Relaxed crystal structures

Al(NO3)2F (P4bm), relaxed in r2SCAN+rVV10:
{"group": "P4bm", "cell": {"a": 8.05, "c": 3.602}, "sites": [["Al", "2a", 0, 0, 0], ["N", "4c", 0.2414, 0.7414, 0.0913], ["O", "4c", 0.3181, 0.8181, 0.3207], ["O", "8d", 0.1031, 0.7896, 0.9567], ["F", "2a", 0, 0, 0.4929]]}

Al(NO3)2F (Cmcm), relaxed in r2SCAN+rVV10:
{"group": "Cmcm", "cell": {"a": 13.045, "b": 5.391, "c": 6.382}, "sites": [["Al", "4a", 0, 0, 0], ["F", "4c", 0, 0.1486, 0.25], ["O", "16h", 0.1035, 0.7729, 0.0766], ["N", "8g", 0.1436, 0.7036, 0.25], ["O", "8g", 0.2171, 0.5723, 0.25]]}

Al(NO3)2F (P21/c), relaxed in r2SCAN+rVV10:
{"group": "P2_1/c", "cell": {"a": 3.597, "b": 8.259, "c": 7.868, "beta": 90.54}, "sites": [["Al", "2a", 0, 0, 0], ["F", "2b", 0.5, 0, 0], ["N", "4e", 0.1075, 0.2415, 0.7432], ["O", "4e", 0.3391, 0.3132, 0.8243], ["O", "4e", 0.9785, 0.1034, 0.7852], ["O", "4e", 0.9645, 0.2949, 0.6055]]}

Al(NO3)2F (C2/c), relaxed in r2SCAN+rVV10:
{"group": "C2/c", "cell": {"a": 12.885, "b": 7.706, "c": 5.019, "beta": 84.57}, "sites": [["Al", "4e", 0, 0.1649, 0.25], ["F", "4a", 0, 0, 0], ["O", "8f", 0.143, 0.2099, 0.1533], ["O", "8f", 0.0564, 0.3362, 0.4817], ["N", "8f", 0.146, 0.3241, 0.3429], ["O", "8f", 0.2207, 0.4061, 0.3838]]}

Al(NO3)2F (Fdd2), relaxed in r2SCAN+rVV10:
{"group": "Fdd2", "cell": {"a": 16.623, "b": 15.374, "c": 3.606}, "sites": [["Al", "8a", 0, 0, 0], ["F", "8a", 0, 0, 0.4948], ["O", "16b", 0.0602, 0.8954, 0.9445], ["O", "16b", 0.155, 0.8158, 0.7387], ["N", "16b", 0.1352, 0.8795, 0.9502], ["O", "16b", 0.1828, 0.9188, 0.1362]]}

Al(NO3)2F (Pmn21), relaxed in r2SCAN+rVV10:
{"group": "Pmn2_1", "cell": {"a": 11.499, "b": 6.336, "c": 6.7}, "sites": [["Al", "4b", 0.2481, -0.0006, 0], ["F", "4b", 0.2485, 0.9014, 0.2488], ["O", "4b", 0.2907, 0.2733, 0.0786], ["O", "4b", 0.2926, 0.2717, 0.4102], ["N", "4b", 0.3199, 0.3591, 0.2444], ["O", "4b", 0.3706, 0.5233, 0.2444], ["O", "4b", 0.4073, 0.9095, 0.9583], ["N", "2a", 0, 0.0213, 0.5373], ["O", "2a", 0, 0.8997, 0.6767], ["O", "4b", 0.0922, 0.0956, 1.0146], ["N", "2a", 0, -0.0049, 0.0592], ["O", "2a", 0, 0.8237, 0.1371]]}

Al(NO3)2F (C2/c), relaxed in r2SCAN+rVV10:
{"group": "C2/c", "cell": {"a": 13.506, "b": 5.171, "c": 6.34, "beta": 89.8}, "sites": [["Al", "4a", 0, 0, 0], ["F", "4e", 0, 0.8372, 0.25], ["N", "8f", 0.1363, 0.304, 0.2379], ["O", "8f", 0.0792, 0.2759, 0.3999], ["O", "8f", 0.1167, 0.1786, 0.0696], ["O", "8f", 0.205, 0.4477, 0.2454]]}

Al(NO3)2F (P41), relaxed in r2SCAN+rVV10:
{"group": "P4_1", "cell": {"a": 6.887, "c": 10.327}, "sites": [["Al", "4a", 0.1516, 0.1205, 0.125], ["F", "4a", 0.0164, 1.0025, -0.0022], ["O", "4a", 0.3184, 0.2337, 0.001], ["O", "4a", 0.352, 0.9928, 0.862], ["N", "4a", 0.4287, 0.1297, 0.9288], ["O", "4a", 0.5987, 0.1619, 0.921], ["O", "4a", 0.2208, 0.6808, 0.0037], ["O", "4a", 0.3275, 0.908, 0.1351], ["N", "4a", 0.3055, 0.7268, 0.1083], ["O", "4a", 0.3693, 0.6054, 0.1793]]}

Al(NO3)2F (P-1), relaxed in r2SCAN+rVV10:
{"group": "P-1", "cell": {"a": 3.605, "b": 4.414, "c": 7.011, "alpha": 85.03, "beta": 90.71, "gamma": 76.01}, "sites": [["Al", "1a", 0, 0, 0], ["F", "1d", 0.5, 0, 0], ["O", "2i", 0.8713, 0.3496, 0.142], ["O", "2i", 0.1034, 0.7287, 0.2321], ["N", "2i", 0.0902, 0.4431, 0.2597], ["O", "2i", 0.2618, 0.2747, 0.3908]]}

Al(NO3)2F (C2/c), relaxed in r2SCAN+rVV10:
{"group": "C2/c", "cell": {"a": 14.655, "b": 3.609, "c": 8.514, "beta": 82.07}, "sites": [["Al", "4e", 0, 0.1447, 0.25], ["F", "4e", 0, 0.6477, 0.25], ["O", "8f", 0.0687, 0.8233, 0.9195], ["O", "8f", 0.1117, 0.1712, 0.1051], ["N", "8f", 0.1248, 0.0715, 0.9604], ["O", "8f", 0.1867, 0.194, 0.8694]]}

Al(NO3)2F (R-3), relaxed in r2SCAN+rVV10:
{"group": "R-3", "cell": {"a": 18.227, "c": 3.629}, "sites": [["Al", "9d", 0.5, 0, 0.5], ["F", "9e", 0.5, 0, 0], ["O", "18f", 0.7294, 0.7746, 0.8633], ["O", "18f", 0.8242, 0.763, 0.1718], ["N", "18f", 0.8081, 0.8036, 0.9239], ["O", "18f", 0.8637, 0.8637, 0.7718]]}
